Relaxed structures from a DFT study of interstitial O at the asymmetric 64° grain boundary (8 -9 1 12)/(3 2 -5 -18) in hcp Ru

They can include metastable forms and reference structures, such as a clean host or a free molecule. Learned potentials proposed many of the starting structures, and made any amorphous part.

The boundary with its guests taken out again (Ru286), relaxed in r2SCAN:
286
Lattice="10.6408 0 -0.0066 1.3638 11.6981 0.0054 0.0531 -5.6312 31.5597" pbc="T T T"
Ru 10.721 4.665 0.042
Ru 2.486 3.448 0.227
Ru 3.679 5.821 0.178
Ru 6.098 4.585 0.381
Ru 4.889 2.227 0.467
Ru 8.492 3.369 0.627
Ru 7.293 1.015 0.7
Ru 10.873 2.147 0.828
Ru 11.052 11.496 0.89
Ru 2.668 0.935 1.061
Ru 2.845 10.295 1.143
Ru 5.227 9.064 1.337
Ru 6.419 11.423 1.272
Ru 8.84 10.201 1.478
Ru 7.621 7.858 1.582
Ru 11.242 9.01 1.685
Ru 10.038 6.626 1.77
Ru 3.011 7.77 1.889
Ru 1.804 5.427 1.986
Ru 4.216 4.189 2.117
Ru 5.399 6.553 2.15
Ru 7.785 5.331 2.334
Ru 6.606 2.961 2.438
Ru 10.223 4.1 2.573
Ru 9.019 1.738 2.652
Ru 0.762 0.548 2.832
Ru 1.955 2.91 2.754
Ru 4.428 1.66 3.037
Ru 4.562 11.031 3.123
Ru 6.775 0.468 3.313
Ru 6.95 9.81 3.307
Ru 10.552 10.888 3.434
Ru 9.344 8.581 3.494
Ru 1.139 7.405 3.635
Ru 2.328 9.728 3.767
Ru 4.7 8.52 3.868
Ru 3.498 6.2 3.981
Ru 7.136 7.243 4.122
Ru 5.945 4.91 4.174
Ru 9.497 6.139 4.249
Ru 8.327 3.727 4.324
Ru 3.647 3.732 4.509
Ru 1.334 4.853 4.55
Ru 2.472 1.254 4.677
Ru 10.746 2.557 4.693
Ru 6.137 2.399 5.015
Ru 8.554 1.066 5.135
Ru 4.857 0.125 5.248
Ru 0.261 0.06 5.348
Ru 8.662 10.492 5.302
Ru 11.045 9.42 5.583
Ru 6.383 9.2 5.7
Ru 4.011 10.406 5.732
Ru 5.227 6.877 5.846
Ru 2.922 8.073 5.829
Ru 11.283 6.948 6.015
Ru 8.954 7.979 6.044
Ru 9.999 4.614 6.147
Ru 7.363 5.23 6.349
Ru 3.933 2.574 6.502
Ru 3.119 5.398 6.567
Ru 8.407 2.807 6.772
Ru 1.443 3.339 7.01
Ru 6.777 0.522 7.135
Ru 2.137 0.789 7.078
Ru 0.51 -1.317 7.505
Ru 7.048 7.528 7.539
Ru 6.121 3.111 7.615
Ru 10.413 1.246 7.834
Ru 6.464 10.278 7.848
Ru 0.886 5.734 8.007
Ru 5.415 5.616 8.096
Ru 4.555 8.244 8.08
Ru 10.717 8.479 8.102
Ru 4.479 0.992 8.318
Ru 8.726 -0.732 8.484
Ru 9.82 3.868 8.542
Ru 3.652 3.683 8.714
Ru 9.081 6.404 8.714
Ru 2.719 -0.992 8.841
Ru 7.978 1.89 9.08
Ru 3.101 6.243 9.102
Ru 8.39 9.022 9.182
Ru 1.955 1.703 9.372
Ru 7.36 4.477 9.44
Ru 2.363 8.756 9.519
Ru 6.349 -0.108 9.671
Ru 0.26 -0.326 9.913
Ru 1.363 4.151 9.884
Ru 6.605 7.028 9.95
Ru 5.589 2.491 10.125
Ru 11.244 6.835 10.217
Ru 5.941 9.585 10.307
Ru 10.24 2.201 10.435
Ru 4.905 5.053 10.57
Ru 10.584 9.387 10.57
Ru 3.867 0.48 10.757
Ru 9.533 4.844 10.854
Ru 4.244 7.651 10.943
Ru 8.531 0.232 11.024
Ru 3.224 3.051 11.228
Ru 8.855 7.395 11.218
Ru 2.163 -1.494 11.363
Ru 7.818 2.846 11.492
Ru 2.509 5.657 11.635
Ru 6.8 -1.74 11.669
Ru 1.484 1.065 11.865
Ru 7.143 5.403 11.919
Ru 1.814 8.234 12.042
Ru 6.112 0.847 12.12
Ru 0.776 3.653 12.317
Ru 6.442 7.998 12.355
Ru 10.412 -0.906 12.48
Ru 5.433 3.428 12.586
Ru 10.734 6.245 12.713
Ru 4.397 -1.141 12.761
Ru 9.708 1.666 12.931
Ru 4.731 6.02 13.008
Ru 10.055 8.812 13.125
Ru 3.714 1.433 13.233
Ru 9.028 4.252 13.372
Ru 4.049 8.577 13.431
Ru 7.993 -0.317 13.56
Ru 3.025 4.026 13.669
Ru 8.339 6.835 13.796
Ru 1.996 -0.547 13.865
Ru 7.311 2.26 14.018
Ru 2.33 6.608 14.085
Ru 6.285 -2.292 14.219
Ru 1.307 2.031 14.311
Ru 0.273 -2.522 14.509
Ru 6.619 4.853 14.452
Ru 5.598 0.275 14.655
Ru 11.258 4.623 14.745
Ru 10.226 0.042 14.945
Ru 5.93 7.425 14.878
Ru 4.906 2.859 15.102
Ru 10.564 7.199 15.168
Ru 3.882 -1.702 15.312
Ru 9.54 2.63 15.382
Ru 4.215 5.442 15.541
Ru 8.513 -1.938 15.598
Ru 3.187 0.868 15.745
Ru 8.851 5.215 15.818
Ru 7.823 0.641 16.022
Ru 3.525 8.021 15.965
Ru 2.498 3.453 16.181
Ru 8.156 7.785 16.251
Ru 1.474 -1.115 16.395
Ru 7.132 3.224 16.461
Ru 1.812 6.041 16.618
Ru 6.108 -1.341 16.684
Ru 0.78 1.461 16.817
Ru 6.44 5.809 16.907
Ru 5.419 1.23 17.111
Ru 11.765 8.606 17.054
Ru 10.731 4.053 17.252
Ru 5.752 8.376 17.343
Ru 9.708 -0.524 17.478
Ru 4.727 3.824 17.545
Ru 10.042 6.631 17.698
Ru 3.699 -0.751 17.767
Ru 9.013 2.058 17.894
Ru 4.045 6.401 18.003
Ru 7.988 -2.493 18.132
Ru 3.01 1.831 18.191
Ru 8.324 4.65 18.33
Ru 1.983 -2.728 18.438
Ru 7.307 0.064 18.555
Ru 2.33 4.418 18.632
Ru 1.304 -0.161 18.849
Ru 7.641 7.225 18.802
Ru 6.605 2.656 18.977
Ru 1.626 6.989 19.082
Ru 5.596 -1.914 19.208
Ru 11.262 2.431 19.245
Ru 5.926 5.236 19.442
Ru 10.224 -2.15 19.521
Ru 4.894 0.681 19.644
Ru 10.554 5.019 19.698
Ru 9.529 0.427 19.928
Ru 5.238 7.824 19.893
Ru 4.22 3.238 20.071
Ru 9.875 7.578 20.2
Ru 3.183 -1.311 20.345
Ru 8.814 3.033 20.334
Ru 3.507 5.851 20.539
Ru 7.794 -1.568 20.62
Ru 2.505 1.24 20.709
Ru 8.171 5.604 20.806
Ru 1.454 -3.303 20.993
Ru 7.133 1.03 20.993
Ru 1.798 3.882 21.127
Ru 6.096 -3.502 21.256
Ru 0.794 -0.751 21.346
Ru 6.449 3.593 21.438
Ru 5.433 -0.944 21.613
Ru 11.778 6.409 21.65
Ru 10.675 1.933 21.679
Ru 5.689 6.192 21.892
Ru 9.675 -2.673 22.044
Ru 4.678 1.606 22.123
Ru 10.083 4.381 22.191
Ru 3.648 -2.938 22.38
Ru 8.937 -0.159 22.461
Ru 4.06 4.193 22.483
Ru 9.319 7.076 22.721
Ru 2.957 -0.321 22.849
Ru 8.386 2.401 22.849
Ru 2.218 2.216 23.02
Ru 3.312 6.816 23.078
Ru 7.559 5.091 23.245
Ru 1.321 -2.395 23.46
Ru 7.483 -2.161 23.482
Ru 6.623 0.468 23.467
Ru 11.152 0.35 23.556
Ru 5.574 -4.194 23.715
Ru 1.625 4.838 23.729
Ru 5.917 2.973 23.947
Ru 4.99 -1.444 24.024
Ru 11.527 7.401 24.058
Ru 5.261 5.562 24.428
Ru 9.901 5.294 24.484
Ru 10.595 2.744 24.553
Ru 3.631 3.277 24.791
Ru 8.919 0.686 24.996
Ru 8.105 3.51 25.061
Ru 4.675 0.854 25.214
Ru 2.039 1.47 25.415
Ru 3.084 -1.895 25.519
Ru 0.755 -0.864 25.548
Ru 9.116 -1.99 25.734
Ru 6.811 -0.793 25.717
Ru 8.027 -4.322 25.831
Ru 5.655 -3.117 25.863
Ru 0.993 -3.336 25.98
Ru 11.777 6.024 26.215
Ru 3.376 -4.408 26.261
Ru 7.181 5.959 26.314
Ru 3.484 5.018 26.427
Ru 5.901 3.685 26.547
Ru 1.292 3.527 26.87
Ru 9.566 4.829 26.886
Ru 10.704 1.231 27.013
Ru 8.391 2.352 27.054
Ru 3.711 2.356 27.238
Ru 2.541 -0.055 27.314
Ru 4.902 -1.16 27.441
Ru 6.093 1.174 27.389
Ru 8.54 -0.117 27.582
Ru 7.338 -2.436 27.694
Ru 9.71 -3.644 27.796
Ru 10.899 -1.321 27.928
Ru 1.486 -4.804 28.129
Ru 2.693 -2.497 28.069
Ru 5.088 -3.727 28.255
Ru 5.263 5.616 28.25
Ru 7.476 -4.947 28.44
Ru 7.61 4.424 28.525
Ru 11.276 5.535 28.731
Ru 10.083 3.173 28.809
Ru 3.019 4.346 28.91
Ru 1.815 1.984 28.989
Ru 5.432 3.123 29.125
Ru 4.253 0.753 29.229
Ru 6.639 -0.469 29.413
Ru 7.821 1.894 29.445
Ru 10.234 0.657 29.577
Ru 9.027 -1.686 29.674
Ru 2 -0.543 29.793
Ru 0.796 -2.926 29.878
Ru 4.417 -1.775 29.981
Ru 3.198 -4.117 30.085
Ru 6.811 -2.98 30.226
Ru 5.619 -5.339 30.291
Ru 9.193 -4.211 30.419
Ru 9.37 5.149 30.502
Ru 0.986 -5.412 30.673
Ru 1.165 3.937 30.735
Ru 3.546 2.715 30.935
Ru 4.745 5.069 30.862
Ru 7.149 3.856 31.096
Ru 5.94 1.499 31.181
Ru 9.552 2.636 31.336
Ru 8.359 0.263 31.385
Ru 1.317 1.419 31.52
